Relaxed structures from a DFT study of N on O's site in amorphous In-Zn oxide (In:Zn = 5:1)

They can include metastable forms and reference structures, such as a clean host or a free molecule. Learned potentials proposed many of the starting structures, and made any amorphous part.

A periodic cell (In60NO101Zn12, charge +1), relaxed in r2SCAN:
174
Lattice="13.2524 0 0 0 13.2524 0 0 0 13.2524" pbc="T T T"
In 10.681 6.964 0.035
In 6.815 9.623 0.061
O 4.709 9.7 0.219
O 0.497 3.316 0.341
In 7.439 6.445 0.34
Zn 4.343 11.528 0.398
O 6.39 4.628 0.494
O 10.946 2.823 0.59
In 10.095 11.409 0.606
O 8.765 13.125 0.784
O 6.042 12.626 0.866
O 3.079 3.871 1.101
Zn 9.67 4.285 1.076
O 1.563 9.098 1.233
O 6.848 8.072 1.419
O 3.217 12.747 1.434
O 11.733 10.175 1.472
O 8.447 10.411 1.479
In 1.79 2.226 1.612
In 9.998 1.316 1.71
In 12.958 11.981 1.722
In 12.613 4.458 1.77
In 2.431 5.734 1.873
In 12.97 8.193 1.879
O 10.944 7.607 2.006
O 11.044 12.739 2.046
In 4.865 0.734 2.058
O 8.414 5.674 2.087
O 8.737 2.923 2.301
O 3.531 7.514 2.285
O 0.68 0.563 2.401
In 6.974 4.051 2.434
O 0.441 6.204 2.441
In 7.374 11.935 2.528
Zn 10.261 9.474 2.669
O 10.872 4.701 2.876
O 5.937 2.29 2.992
O 3.252 1.68 3.112
O 0.547 3.28 3.11
Zn 7.393 8.621 3.086
In 2.329 9.31 3.243
O 0.906 11.237 3.229
In 2.403 12.748 3.43
In 9.904 6.504 3.483
O 8.472 0.032 3.631
O 5.694 12.88 3.634
O 10.991 1.642 3.694
O 3.041 5.034 3.82
O 3.501 10.932 3.839
O 0.184 8.815 3.917
O 5.784 4.816 3.976
O 9.159 8.434 3.998
O 6.867 10.371 3.978
In 4.417 6.856 4.12
In 13.084 1.46 4.178
In 4.279 3.257 4.159
In 9.829 3.351 4.184
O 10.811 10.627 4.21
In 10.378 12.796 4.284
O 6.422 7.514 4.431
Zn 1.192 4.452 4.484
In 6.89 1.053 4.754
In 12.868 10.816 4.843
O 8.919 5.379 5.006
O 2.809 8.151 5.027
In 5.214 11.276 4.987
O 1.781 0.554 5.225
O 11.318 7.1 5.198
O 12.333 12.933 5.196
O 8.318 2.44 5.359
In 0.181 7.449 5.452
Zn 7.061 9.015 5.544
In 6.92 5.698 5.553
O 0.33 2.88 5.707
In 10.397 9.097 5.752
O 5.161 1.753 5.891
O 1.085 5.689 5.944
O 10.744 3.818 6.069
O 3.383 3.722 6.188
O 4.865 6.25 6.204
O 1.257 10.57 6.165
O 6.484 12.632 6.271
O 9.722 12.856 6.304
O 5.29 9.493 6.406
O 8.541 9.728 6.644
O 3.812 11.78 6.594
In 2.036 2.219 6.683
In 10.255 5.807 6.66
In 3.103 9.574 6.672
In 2.932 5.953 6.818
O 11.709 10.514 6.752
In 1.849 12.477 6.856
In 8.193 11.784 7.022
In 9.098 2.819 7.237
O 6.855 4.199 7.179
O 7.505 7.016 7.175
In 12.308 3.277 7.321
In 11.52 12.857 7.339
In 5.068 3.268 7.378
O 0.167 8.196 7.422
In 4.89 0.138 7.545
O 10.472 7.697 7.639
In 5.497 7.784 7.698
O 11.144 1.694 7.901
O 3.329 7.801 7.917
O 2.763 0.815 8.043
In 0.082 10.238 8.099
O 0.183 12.527 8.117
O 12.415 5.192 8.208
O 9.406 4.703 8.313
In 8.65 8.415 8.408
O 0.824 2.782 8.466
O 8.58 1.587 8.748
O 2.971 4.923 8.654
O 2.154 10.164 8.688
In 7.39 5.396 8.845
In 12.248 7.213 8.81
O 5.336 1.875 8.914
O 7.734 11.805 8.985
O 6.739 8.921 9.128
In 0.997 4.808 9.215
O 5.599 6.364 9.293
O 10.918 12.551 9.415
O 4.751 12.463 9.463
Zn 7.149 2.028 9.838
In 2.51 8.33 9.84
In 1.141 1.213 9.857
In 10.372 1.392 9.939
O 8.637 6.747 9.924
O 0.89 6.93 9.947
In 6.141 10.845 9.859
O 9.509 9.548 10.011
Zn 4.047 5.604 10.136
O 12.681 10.088 10.116
O 4.478 9.683 10.181
O 7.432 3.946 10.444
In 3.015 11.189 10.383
In 9.255 11.647 10.412
In 9.87 5.173 10.561
Zn 5.52 7.975 10.63
O 1.37 12.522 10.627
O 10.78 3.356 10.732
O 11.403 6.882 10.722
In 4.318 0.915 10.759
In 12.538 12.159 10.882
O 12.463 1.156 10.95
O 8.924 0.343 11.188
O 0.616 4.402 11.19
O 3.764 7.257 11.203
Zn 8.492 8.214 11.17
In 11.235 9.176 11.287
N 2.521 1.961 11.443
O 4.228 4.214 11.389
O 2.141 9.503 11.649
O 6.172 1.551 11.672
O 7.25 11.121 11.77
In 0.214 6.438 11.941
O 10.822 11.276 11.929
In 6.081 3.702 11.98
O 6.828 7.865 12.045
O 3.813 12.379 11.957
In 12.266 3.025 12.157
In 2.391 3.994 12.379
In 7.361 13.206 12.515
O 9.684 8.628 12.643
O 9.208 5.527 12.688
Zn 2.001 12.727 12.733
O 2.213 1.358 12.764
O 12.66 8.262 12.795
Zn 0.657 9.853 12.808
O 0.325 11.77 12.995
O 2.035 6.313 13.079
In 3.206 8.237 13.13
O 12.043 5.418 13.175

A periodic cell (In60NO101Zn12, charge +1), relaxed in HSE06:
174
Lattice="13.2524 0 0 0 13.2524 0 0 0 13.2524" pbc="T T T"
O 12.131 5.472 0.015
In 10.763 7.012 0.072
In 6.731 9.636 0.067
O 0.475 3.163 0.344
O 4.652 9.761 0.271
In 7.48 6.465 0.351
Zn 4.312 11.618 0.372
O 6.485 4.615 0.467
O 8.855 0.005 0.623
O 10.987 2.865 0.626
In 9.997 11.45 0.625
O 6.027 12.686 0.874
O 3.042 3.797 1.007
Zn 9.682 4.321 1.079
O 1.539 9.118 1.306
O 8.239 10.546 1.337
O 6.864 8.075 1.421
O 11.602 10.284 1.367
O 3.18 12.893 1.377
In 10.007 1.351 1.723
In 1.78 2.232 1.711
In 12.887 11.984 1.743
In 12.597 4.341 1.755
In 2.581 5.671 1.81
In 13.21 7.881 1.926
In 4.859 0.78 2.052
O 8.463 5.703 2.099
O 11.157 7.557 2.061
O 10.995 12.773 2.108
O 8.775 2.957 2.313
O 3.551 7.486 2.308
O 0.647 0.562 2.411
In 7.012 4.068 2.43
O 0.587 5.966 2.559
In 7.285 11.921 2.557
Zn 10.544 9.413 2.717
O 5.964 2.306 2.933
O 10.918 4.71 2.935
O 3.277 1.718 3.138
O 0.536 3.243 3.129
Zn 7.449 8.622 3.084
O 0.864 11.25 3.241
In 2.329 9.368 3.279
In 2.367 12.779 3.369
In 9.951 6.511 3.497
O 5.672 12.896 3.622
O 8.463 13.249 3.595
O 10.992 1.657 3.729
O 3.504 11.018 3.736
O 3.144 4.988 3.779
O 9.25 8.463 3.909
O 0.235 8.747 3.931
O 5.874 4.791 4.007
O 6.835 10.366 3.998
In 4.418 6.908 4.144
In 13.076 1.464 4.217
In 4.361 3.254 4.199
In 9.859 3.366 4.202
Zn 1.206 4.612 4.328
O 10.888 10.607 4.26
In 10.381 12.799 4.279
O 6.443 7.532 4.438
In 6.912 1.057 4.693
In 12.895 10.828 4.886
O 8.943 5.444 5.046
O 2.923 8.284 5.009
In 5.175 11.276 4.958
O 1.763 0.583 5.169
O 12.33 12.93 5.211
O 8.292 2.477 5.296
O 11.326 7.139 5.257
In 0.172 7.475 5.542
In 6.934 5.742 5.562
Zn 7.017 9.036 5.567
O 0.315 2.914 5.699
O 5.208 1.793 5.775
In 10.406 9.12 5.792
O 1.189 5.756 5.882
O 10.67 3.821 6.139
O 4.864 6.275 6.194
O 1.263 10.568 6.201
O 6.466 12.631 6.236
O 3.466 3.723 6.283
O 9.733 12.772 6.282
O 5.3 9.513 6.471
O 3.792 11.749 6.548
In 2.027 2.278 6.645
O 8.544 9.704 6.643
In 10.258 5.843 6.698
In 3.118 9.569 6.733
O 11.746 10.534 6.804
In 1.849 12.505 6.761
In 2.976 5.883 6.891
In 8.166 11.768 6.984
In 8.888 3.023 7.191
O 6.894 4.208 7.202
O 7.477 7.004 7.226
In 12.293 3.269 7.3
In 11.524 12.834 7.341
In 5.172 3.151 7.362
In 4.889 0.06 7.525
O 0.145 8.214 7.485
O 10.464 7.714 7.686
In 5.486 7.766 7.727
O 2.805 0.817 7.904
O 3.328 7.783 7.934
O 11.354 1.606 7.951
O 0.245 12.606 8.103
O 12.435 5.191 8.197
In 0.096 10.259 8.156
O 0.829 2.775 8.428
O 9.39 4.782 8.354
In 8.629 8.405 8.441
O 8.664 1.671 8.627
O 2.905 4.96 8.741
O 2.14 10.111 8.726
O 5.453 1.738 8.841
In 7.367 5.394 8.927
In 12.252 7.198 8.853
O 7.686 11.754 8.931
O 6.713 8.892 9.148
In 0.958 4.744 9.268
O 5.561 6.327 9.319
O 4.7 12.381 9.417
O 10.882 12.545 9.417
In 1.04 1.032 9.634
In 10.399 1.42 9.845
Zn 7.306 1.86 9.923
In 2.503 8.284 9.869
In 6.106 10.811 9.853
O 8.609 6.742 9.985
O 0.874 6.902 9.989
O 9.459 9.56 10.038
O 12.615 10.11 10.137
Zn 4.019 5.569 10.221
O 4.45 9.656 10.223
O 7.374 3.864 10.435
In 2.962 11.135 10.428
In 9.188 11.687 10.374
In 9.914 5.214 10.59
O 1.282 12.435 10.626
In 4.332 0.85 10.652
O 11.393 6.873 10.736
Zn 5.496 7.944 10.655
O 10.774 3.364 10.751
O 12.423 1.124 10.933
O 8.688 0.446 10.982
N 2.503 1.848 11.038
In 12.458 12.154 10.953
O 3.737 7.245 11.247
Zn 8.477 8.23 11.212
O 0.62 4.374 11.254
In 11.186 9.214 11.313
O 4.195 4.182 11.484
O 6.08 1.515 11.7
O 2.09 9.49 11.679
O 7.182 11.15 11.734
O 10.703 11.331 11.92
O 3.756 12.387 11.92
In 6.06 3.649 11.989
In 0.267 6.439 11.979
In 12.26 2.938 12.143
O 6.808 7.883 12.072
In 2.349 3.673 12.293
O 2.202 1.446 12.456
In 7.322 13.204 12.51
O 9.278 5.578 12.719
O 9.695 8.614 12.674
Zn 1.929 12.822 12.654
O 12.651 8.259 12.805
Zn 0.611 9.858 12.876
O 0.295 11.797 13.034
O 1.966 6.527 13.226
In 3.184 8.294 13.152

A periodic cell (In60NO101Zn12, net moment 1 μB), relaxed in r2SCAN:
174
Lattice="13.2524 0 0 0 13.2524 0 0 0 13.2524" pbc="T T T"
O 12.207 5.466 0.031
In 10.777 6.976 0.045
In 6.823 9.663 0.049
O 4.33 2.301 0.131
O 4.722 9.858 0.245
In 7.474 6.444 0.298
Zn 4.265 11.689 0.379
O 6.407 4.674 0.504
In 10.104 11.478 0.604
O 11.371 2.851 0.7
O 6.048 12.667 0.78
O 8.837 13.235 0.763
O 1.742 4.115 0.906
Zn 9.767 4.333 1.075
O 1.51 9.279 1.302
O 3.098 12.931 1.342
O 6.865 8.091 1.385
O 11.704 10.212 1.502
O 8.432 10.495 1.451
In 4.829 1.023 1.737
In 10.139 1.375 1.684
In 12.988 11.974 1.744
In 1.661 2.192 1.756
In 12.665 4.564 1.843
In 2.333 5.916 1.861
In 12.949 8.293 1.901
O 10.934 7.651 2.021
O 8.412 5.728 2.097
O 11.066 12.761 2.077
O 8.829 2.966 2.185
In 7.015 4.108 2.42
O 3.513 7.621 2.385
O 0.598 0.545 2.516
In 7.267 11.998 2.471
O 0.391 6.325 2.634
Zn 10.19 9.512 2.658
O 10.858 4.749 2.877
O 5.999 2.36 2.98
O 3.25 1.818 3.064
O 0.391 3.266 3.132
Zn 7.324 8.605 3.085
In 2.3 9.355 3.296
O 0.914 11.282 3.3
In 2.463 12.801 3.354
In 9.877 6.55 3.486
O 5.573 12.979 3.493
O 8.402 0.004 3.637
O 10.932 1.648 3.739
O 3.031 4.998 3.673
O 3.516 10.977 3.735
O 6.825 10.399 3.946
O 5.778 4.872 3.971
O 9.105 8.469 3.992
O 0.131 8.864 3.969
In 13.008 1.436 4.243
In 4.333 3.278 4.169
In 9.813 3.393 4.182
In 4.381 6.869 4.16
O 10.766 10.638 4.228
In 10.31 12.794 4.276
Zn 1.213 4.463 4.438
O 6.392 7.538 4.478
In 6.833 1.097 4.652
In 12.83 10.821 4.85
In 5.191 11.345 4.892
O 8.87 5.387 4.984
O 1.773 0.598 5.129
O 2.789 8.193 5.075
O 11.25 7.125 5.223
O 12.278 12.921 5.235
O 8.304 2.455 5.334
In 0.136 7.425 5.429
Zn 7.031 9.07 5.538
In 6.882 5.693 5.588
O 0.301 2.909 5.675
O 5.132 1.831 5.796
In 10.373 9.105 5.757
O 1.086 5.69 5.911
O 10.718 3.888 6.085
O 3.364 3.788 6.167
O 4.815 6.24 6.224
O 1.231 10.543 6.188
O 6.448 12.661 6.202
O 9.68 12.856 6.301
O 5.305 9.495 6.461
O 3.804 11.746 6.511
In 2.041 2.253 6.586
In 10.09 5.834 6.696
In 3.126 9.572 6.72
O 8.528 9.713 6.661
In 1.839 12.471 6.683
O 11.712 10.511 6.773
In 2.876 5.956 6.913
In 8.138 11.782 6.982
In 9.1 2.779 7.224
O 6.837 4.209 7.227
O 7.557 6.95 7.211
In 12.299 3.319 7.307
In 11.491 12.841 7.328
In 5.042 3.278 7.364
O 0.178 8.14 7.437
In 4.866 0.114 7.493
O 10.496 7.649 7.705
In 5.515 7.748 7.697
O 2.777 0.771 7.838
O 11.124 1.704 7.857
O 3.334 7.793 7.962
O 0.233 12.648 8.046
In 0.095 10.195 8.094
O 0.816 2.743 8.364
O 9.391 4.638 8.384
O 12.484 5.086 8.41
In 8.652 8.363 8.431
O 2.97 4.881 8.708
O 2.153 10.14 8.713
O 8.575 1.606 8.779
O 5.356 1.809 8.789
In 12.322 7.12 8.845
In 7.356 5.304 8.998
O 7.724 11.791 8.954
O 6.736 8.889 9.133
O 5.577 6.356 9.298
In 1.052 4.604 9.411
O 4.713 12.386 9.404
O 10.922 12.477 9.355
In 1.075 0.95 9.466
Zn 7.124 2.113 9.816
In 6.142 10.822 9.834
In 10.378 1.372 9.919
In 2.504 8.315 9.878
O 8.664 6.668 9.983
O 0.951 6.814 10.026
O 9.515 9.498 10.009
O 12.674 10.056 10.088
Zn 4.039 5.612 10.208
O 4.483 9.712 10.272
In 2.98 11.194 10.437
In 9.265 11.593 10.368
O 7.121 3.913 10.586
In 10.022 5.147 10.575
Zn 5.522 7.965 10.633
O 1.304 12.475 10.627
In 4.411 0.829 10.685
N 2.605 1.891 10.663
O 12.447 1.059 10.768
O 11.447 6.846 10.759
O 10.83 3.283 10.861
In 12.494 12.113 10.912
O 9.075 0.258 11.212
O 3.771 7.303 11.229
Zn 8.513 8.171 11.184
In 11.251 9.131 11.284
O 0.677 4.224 11.416
O 6.278 1.383 11.486
O 4.101 4.306 11.509
O 2.108 9.56 11.65
O 7.287 11.107 11.727
O 10.811 11.214 11.928
In 0.379 6.396 12.041
O 6.835 7.887 12.043
O 3.627 12.529 11.97
In 12.478 2.731 12.129
In 5.8 3.437 12.232
In 2.539 3.277 12.344
In 7.44 13.187 12.474
O 9.697 8.585 12.647
Zn 1.822 13.14 12.646
O 9.333 5.499 12.734
O 12.673 8.285 12.797
Zn 0.644 9.926 12.833
O 1.07 1.701 13.016
O 0.275 11.849 12.993
In 3.248 8.428 13.135
O 2.025 6.758 13.244

A periodic cell (In60NO101Zn12, net moment 1 μB), relaxed in HSE06:
174
Lattice="13.2524 0 0 0 13.2524 0 0 0 13.2524" pbc="T T T"
O 12.229 5.484 0.046
O 2.041 6.778 0.008
In 10.801 6.99 0.037
In 6.823 9.657 0.042
O 4.353 2.266 0.083
In 7.488 6.443 0.303
O 4.724 9.843 0.256
Zn 4.287 11.689 0.38
O 6.457 4.654 0.477
In 10.097 11.503 0.602
O 8.892 0.034 0.709
O 11.383 2.859 0.695
O 6.067 12.684 0.781
O 1.81 4.114 0.905
Zn 9.767 4.345 1.085
O 1.49 9.271 1.334
O 6.917 8.1 1.374
O 8.401 10.546 1.415
O 3.114 12.928 1.35
O 11.683 10.224 1.49
In 4.825 1.028 1.718
In 10.162 1.392 1.684
In 1.649 2.213 1.762
In 12.968 11.975 1.756
In 12.654 4.583 1.856
In 2.358 5.913 1.863
In 12.967 8.273 1.934
O 10.966 7.633 2.022
O 8.417 5.723 2.098
O 11.063 12.771 2.084
O 8.852 2.97 2.206
In 7.027 4.102 2.404
O 3.511 7.609 2.409
O 0.596 0.557 2.518
In 7.247 11.987 2.482
O 0.416 6.309 2.619
Zn 10.226 9.51 2.662
O 6.014 2.353 2.923
O 10.86 4.76 2.894
O 3.255 1.837 3.035
O 0.385 3.283 3.127
Zn 7.31 8.606 3.095
In 2.309 9.369 3.302
O 0.888 11.294 3.308
In 2.44 12.814 3.337
In 9.871 6.557 3.485
O 5.59 12.981 3.487
O 8.406 13.227 3.635
O 10.944 1.654 3.742
O 3.057 4.991 3.679
O 3.494 11.013 3.736
O 5.816 4.845 3.97
O 9.117 8.478 3.964
O 0.143 8.853 3.997
O 6.787 10.399 3.953
In 4.353 3.28 4.14
In 13.014 1.441 4.246
In 9.826 3.396 4.188
In 4.362 6.9 4.185
O 10.783 10.643 4.235
In 10.316 12.797 4.279
Zn 1.23 4.487 4.426
O 6.377 7.543 4.479
In 6.854 1.109 4.608
In 12.834 10.821 4.866
In 5.17 11.376 4.882
O 8.871 5.406 4.99
O 1.778 0.604 5.123
O 2.839 8.265 5.063
O 11.235 7.154 5.236
O 12.275 12.93 5.237
O 8.338 2.435 5.338
In 0.101 7.441 5.478
In 6.876 5.71 5.577
Zn 6.991 9.08 5.555
O 5.163 1.869 5.676
O 0.318 2.91 5.676
In 10.356 9.124 5.751
O 1.127 5.741 5.884
O 10.726 3.902 6.088
O 3.387 3.765 6.219
O 4.798 6.25 6.212
O 1.228 10.548 6.212
O 6.424 12.666 6.217
O 9.689 12.803 6.301
O 5.3 9.495 6.507
O 3.793 11.734 6.515
In 2.044 2.257 6.602
In 10.074 5.837 6.696
In 3.129 9.572 6.738
O 8.523 9.715 6.656
In 1.831 12.477 6.664
O 11.723 10.497 6.768
In 2.89 5.92 6.941
In 8.118 11.782 6.975
In 9.118 2.792 7.222
O 6.84 4.231 7.209
O 7.526 6.967 7.205
In 5.12 3.199 7.284
In 12.306 3.312 7.297
In 11.492 12.846 7.328
In 4.854 0.042 7.543
O 0.141 8.14 7.472
O 10.469 7.629 7.714
In 5.5 7.739 7.709
O 2.781 0.758 7.817
O 11.13 1.708 7.847
O 3.32 7.788 7.961
O 0.235 12.661 8.031
In 0.089 10.194 8.105
O 0.808 2.73 8.373
O 9.379 4.644 8.372
O 12.49 5.083 8.388
In 8.634 8.359 8.427
O 5.371 1.76 8.732
O 2.14 10.118 8.733
O 8.595 1.633 8.772
O 2.89 4.931 8.752
In 12.292 7.104 8.86
O 7.715 11.754 8.942
In 7.34 5.294 8.993
O 6.731 8.876 9.147
O 5.566 6.344 9.294
O 10.927 12.489 9.35
In 1.006 4.598 9.433
O 4.709 12.367 9.444
In 1.079 0.937 9.465
Zn 7.118 2.082 9.801
In 10.378 1.375 9.915
In 2.481 8.295 9.872
In 6.145 10.802 9.857
O 8.641 6.643 9.981
O 9.507 9.496 10.002
O 0.91 6.826 10.061
O 12.645 10.079 10.086
Zn 4.028 5.601 10.215
O 4.482 9.717 10.295
In 9.271 11.591 10.341
In 2.963 11.171 10.454
O 7.088 3.891 10.556
In 10.009 5.15 10.582
Zn 5.52 7.951 10.635
O 1.289 12.467 10.624
In 4.412 0.799 10.728
N 2.619 1.869 10.653
O 11.406 6.845 10.746
O 12.441 1.062 10.777
O 10.824 3.289 10.858
In 12.483 12.119 10.918
O 9.05 0.246 11.163
O 3.755 7.31 11.217
Zn 8.517 8.152 11.178
In 11.241 9.144 11.281
O 0.673 4.212 11.431
O 6.279 1.358 11.473
O 4.099 4.311 11.533
O 2.093 9.549 11.656
O 7.272 11.106 11.732
O 10.799 11.227 11.926
O 3.603 12.508 11.978
In 12.475 2.73 12.126
In 0.404 6.4 12.071
O 6.838 7.88 12.05
In 5.8 3.435 12.214
In 2.553 3.256 12.34
In 7.457 13.182 12.471
O 9.709 8.574 12.632
O 9.351 5.519 12.744
Zn 1.809 13.133 12.668
O 12.665 8.281 12.788
Zn 0.637 9.917 12.859
O 1.078 1.712 13.025
O 0.268 11.847 13.015
In 3.255 8.433 13.099

A periodic cell (In60NO101Zn12, charge -1), relaxed in r2SCAN:
174
Lattice="13.2524 0 0 0 13.2524 0 0 0 13.2524" pbc="T T T"
In 6.842 9.665 0.016
O 4.355 2.345 0.206
O 4.745 9.893 0.221
In 7.514 6.446 0.347
Zn 4.259 11.721 0.345
O 6.376 4.686 0.475
In 10.083 11.464 0.594
O 11.346 2.837 0.668
O 6.032 12.7 0.784
O 8.809 13.227 0.764
O 1.709 4.086 0.987
Zn 9.741 4.305 1.069
O 1.534 9.27 1.273
O 6.819 8.097 1.366
O 8.401 10.488 1.407
O 3.103 12.927 1.38
O 11.691 10.196 1.494
In 10.127 1.368 1.656
In 12.972 11.973 1.733
In 4.805 1.007 1.79
In 12.672 4.58 1.839
In 12.942 8.292 1.834
In 1.576 2.175 1.878
In 2.323 5.921 1.866
O 10.941 7.6 1.967
O 11.043 12.741 2.063
O 8.796 2.95 2.171
O 8.306 5.734 2.221
In 6.968 4.096 2.404
O 3.511 7.633 2.401
In 7.239 11.983 2.462
O 0.546 0.521 2.596
O 0.387 6.349 2.631
Zn 10.236 9.472 2.667
O 10.836 4.728 2.82
O 5.977 2.35 3.007
O 3.223 1.824 3.108
Zn 7.334 8.582 3.063
O 0.32 3.286 3.204
In 2.273 9.341 3.283
O 0.904 11.267 3.276
In 2.451 12.764 3.38
In 9.89 6.53 3.478
O 5.54 12.964 3.515
O 10.881 1.625 3.715
O 2.996 5.013 3.677
O 8.361 13.215 3.664
O 3.493 10.933 3.781
O 0.115 8.885 3.904
O 6.817 10.379 3.915
O 5.752 4.871 3.979
O 9.128 8.453 3.972
In 4.322 3.284 4.202
In 9.785 3.396 4.163
In 4.383 6.843 4.16
O 10.762 10.625 4.244
In 12.93 1.439 4.29
In 10.28 12.779 4.274
O 6.398 7.52 4.448
Zn 1.238 4.416 4.523
In 6.8 1.09 4.677
In 12.824 10.823 4.842
In 5.195 11.302 4.906
O 8.938 5.379 5.028
O 1.762 0.535 5.147
O 11.35 7.081 5.145
O 2.654 8.118 5.087
O 12.244 12.911 5.237
O 8.275 2.454 5.325
In 0.242 7.411 5.32
Zn 7.052 9.029 5.526
In 6.92 5.691 5.576
O 0.296 2.859 5.718
In 10.405 9.052 5.775
O 5.099 1.857 5.851
O 10.79 3.761 6.03
O 1.033 5.644 6.02
O 3.267 3.774 6.09
O 4.777 6.259 6.197
O 1.23 10.543 6.165
O 6.456 12.659 6.194
O 9.672 12.954 6.319
O 5.249 9.46 6.366
In 2.053 2.177 6.545
O 3.829 11.744 6.525
O 8.529 9.758 6.607
In 10.308 5.782 6.675
In 3.092 9.534 6.702
In 1.869 12.433 6.725
O 11.72 10.543 6.783
In 2.866 5.943 6.937
In 8.161 11.798 6.962
O 7.494 7.046 7.149
In 9.199 2.665 7.169
O 6.723 4.286 7.204
O 0.245 8.176 7.339
In 11.494 12.833 7.337
In 4.933 3.39 7.443
In 12.37 3.365 7.383
In 4.876 0.158 7.456
O 10.484 7.725 7.566
In 5.52 7.768 7.676
O 2.771 0.754 7.863
O 11.194 1.709 7.903
O 3.351 7.77 7.977
O 0.237 12.653 8.049
In 0.1 10.198 8.09
O 9.278 4.566 8.227
O 11.883 5.216 8.251
O 0.888 2.799 8.369
In 8.672 8.381 8.379
O 3.493 4.758 8.6
O 2.17 10.15 8.689
O 8.595 1.646 8.811
O 5.34 1.817 8.763
In 12.653 7.051 8.795
O 7.757 11.859 8.939
In 7.381 5.3 8.958
O 6.764 8.985 9.061
O 5.707 6.489 9.356
O 4.701 12.417 9.382
O 10.921 12.469 9.364
In 1.05 0.911 9.492
Zn 7.083 2.133 9.773
In 2.105 3.818 9.785
In 6.157 10.894 9.789
In 10.387 1.362 9.944
O 8.813 6.613 9.866
In 2.617 8.342 9.913
In 10.383 5.163 10.027
O 1.166 6.794 9.973
O 9.534 9.481 9.99
O 12.713 10.061 10.087
O 4.503 9.749 10.212
Zn 4.31 5.7 10.35
In 2.996 11.22 10.424
In 9.261 11.57 10.381
O 6.858 3.937 10.487
In 4.344 0.893 10.604
O 11.626 6.857 10.645
Zn 5.631 8.1 10.632
O 1.278 12.424 10.627
N 2.545 1.934 10.656
O 12.443 1.049 10.809
O 10.891 3.319 10.769
In 12.47 12.098 10.933
O 9.088 0.25 11.233
Zn 8.627 8.024 11.15
In 11.299 9.087 11.227
O 3.913 7.369 11.303
O 0.771 4.185 11.379
O 6.229 1.403 11.469
O 3.913 4.282 11.474
O 2.17 9.576 11.655
O 7.277 11.144 11.701
In 0.494 6.313 11.936
O 10.805 11.181 11.928
O 6.944 7.904 12.021
O 3.608 12.58 11.956
In 12.488 2.795 12.111
In 5.722 3.46 12.209
In 2.542 3.089 12.538
In 7.414 13.22 12.461
O 9.792 8.517 12.591
Zn 1.781 13.169 12.581
O 12.738 8.241 12.763
Zn 0.668 9.909 12.794
O 9.311 5.517 12.86
O 0.27 11.827 12.993
O 0.99 1.659 13.145
O 12.308 5.396 13.208
O 2.079 6.729 13.23
In 10.849 6.886 13.231
In 3.278 8.433 13.177
